Relaxed surfaces of GaNi3N (Pm-3m)

Miller indices refer to the conventional cell with roughly a = 3.7 Å. A slab's termination, or an adsorbate's site, needn't be the most stable one. Unless it was free, the lattice is the bulk crystal's, which may come from another functional.

A (100) slab (2 Ga, 2 N and 6 Ni atoms), relaxed in RPBE with the first 5 atoms held:
10
Lattice="3.8171 0 0 0 3.8171 0 0 0 19.7056" pbc="T T F"
N 1.909 1.909 5.691
Ni 1.909 0 5.91
Ni 0 1.909 5.91
Ga 0 0 7.649
Ni 1.909 1.909 7.649
Ni 1.909 0 9.48
Ni 0 1.909 9.48
N 1.909 1.909 9.602
Ni 1.909 1.909 11.444
Ga 0 0 11.631

A (100) slab (2 Ga, 2 N and 6 Ni atoms), relaxed in RPBE with the first 5 atoms held:
10
Lattice="3.8171 0 0 0 3.8171 0 0 0 19.7056" pbc="T T F"
Ga 0 0 5.613
Ni 1.909 1.909 5.779
Ni 1.909 0 7.649
Ni 0 1.909 7.649
N 1.909 1.909 7.649
Ga 0 0 9.574
Ni 1.909 1.909 9.552
Ni 1.909 0 11.299
Ni 0 1.909 11.299
N 1.909 1.909 11.515

A (100) slab with O added as an adsorbate (4 Ga, 4 N, 12 Ni and 1 O atoms), relaxed in RPBE with the first 10 atoms held:
21
Lattice="3.8171 3.8171 0 -3.8171 3.8171 0 0 0 19.7056" pbc="T T F"
N -1.909 1.909 5.691
N 1.909 1.909 5.691
Ni 0 1.909 5.91
Ni -1.909 3.817 5.91
Ni 1.909 3.817 5.91
Ni 0 5.726 5.91
Ga 0 0 7.649
Ni -1.909 1.909 7.649
Ni 1.909 1.909 7.649
Ga 0 3.817 7.649
Ni -0.006 5.726 9.242
Ni 0.017 1.909 9.329
N -1.894 1.909 9.627
Ni -1.856 3.813 9.716
Ni 1.961 3.821 9.716
N -1.902 5.726 9.651
Ni 1.286 5.726 11.381
Ni -1.266 5.726 11.479
Ga 0.007 0.171 11.811
Ga 0.007 3.646 11.811
O 0.612 1.909 12.349

A (100) slab with O added as an adsorbate (4 Ga, 4 N, 12 Ni and 1 O atoms), relaxed in RPBE with the first 10 atoms held:
21
Lattice="3.8171 3.8171 0 -3.8171 3.8171 0 0 0 19.7056" pbc="T T F"
N -1.909 1.909 5.691
N 1.909 1.909 5.691
Ni 0 1.909 5.91
Ni -1.909 3.817 5.91
Ni 1.909 3.817 5.91
Ni 0 5.726 5.91
Ga 0 0 7.649
Ni -1.909 1.909 7.649
Ni 1.909 1.909 7.649
Ga 0 3.817 7.649
Ni 0 5.726 9.234
Ni 0 1.909 9.314
N -1.896 1.909 9.64
N 1.896 1.909 9.64
Ni -1.909 3.817 9.722
Ni 1.909 3.817 9.722
Ni -1.28 5.726 11.419
Ni 1.28 5.726 11.419
Ga 0 0.141 11.782
Ga 0 3.676 11.782
O 0 1.909 12.417

A (100) slab (4 Ga, 4 N and 12 Ni atoms), relaxed in RPBE with the first 10 atoms held:
20
Lattice="3.8171 3.8171 0 -3.8171 3.8171 0 0 0 19.7056" pbc="T T F"
N -1.909 1.909 5.691
N 1.909 1.909 5.691
Ni 0 1.909 5.91
Ni -1.909 3.817 5.91
Ni 1.909 3.817 5.91
Ni 0 5.726 5.91
Ga 0 0 7.649
Ni -1.909 1.909 7.649
Ni 1.909 1.909 7.649
Ga 0 3.817 7.649
Ni 0 5.726 9.296
Ni -1.908 3.817 9.47
Ni 1.909 3.817 9.47
N -1.896 1.909 9.598
N 1.896 1.909 9.598
Ni 0 1.909 10.004
Ni -1.507 5.726 11.412
Ni 1.507 5.726 11.411
Ga 0 0.069 11.68
Ga 0 3.748 11.68

A (100) slab with CO added as an adsorbate (1 C, 4 Ga, 4 N, 12 Ni and 1 O atoms), relaxed in RPBE with the first 10 atoms held:
22
Lattice="3.8171 3.8171 0 -3.8171 3.8171 0 0 0 19.7056" pbc="T T F"
N -1.909 1.909 5.691
N 1.909 1.909 5.691
Ni 0 1.909 5.91
Ni -1.909 3.817 5.91
Ni 1.909 3.817 5.91
Ni 0 5.726 5.91
Ga 0 0 7.649
Ni -1.909 1.909 7.649
Ni 1.909 1.909 7.649
Ga 0 3.817 7.649
Ni 0.004 1.91 9.466
Ni -1.915 3.82 9.488
Ni 1.905 3.815 9.487
Ni 0.001 5.726 9.496
N -1.905 1.909 9.569
N -1.907 5.726 9.627
Ni -1.869 1.908 11.402
Ni 1.907 1.907 11.549
Ga -3.812 3.814 11.582
Ga 0.008 3.822 11.577
C 1.907 1.911 13.325
O 1.901 1.916 14.483

A (100) slab (4 Ga, 4 N and 12 Ni atoms), relaxed in RPBE with the first 10 atoms held:
20
Lattice="3.8171 3.8171 0 -3.8171 3.8171 0 0 0 19.7056" pbc="T T F"
N -1.909 1.909 5.691
N 1.909 1.909 5.691
Ni 0 1.909 5.91
Ni -1.909 3.817 5.91
Ni 1.909 3.817 5.91
Ni 0 5.726 5.91
Ga 0 0 7.649
Ni -1.909 1.909 7.649
Ni 1.909 1.909 7.649
Ga 0 3.817 7.649
Ni 0.003 1.94 9.463
Ni -1.941 3.817 9.48
Ni 1.939 3.817 9.479
Ni 0.002 5.695 9.492
N -1.905 1.909 9.603
N -1.906 5.726 9.604
Ni -1.874 1.909 11.441
Ni 1.891 1.909 11.443
Ga -3.812 3.812 11.63
Ga 0.006 3.824 11.629
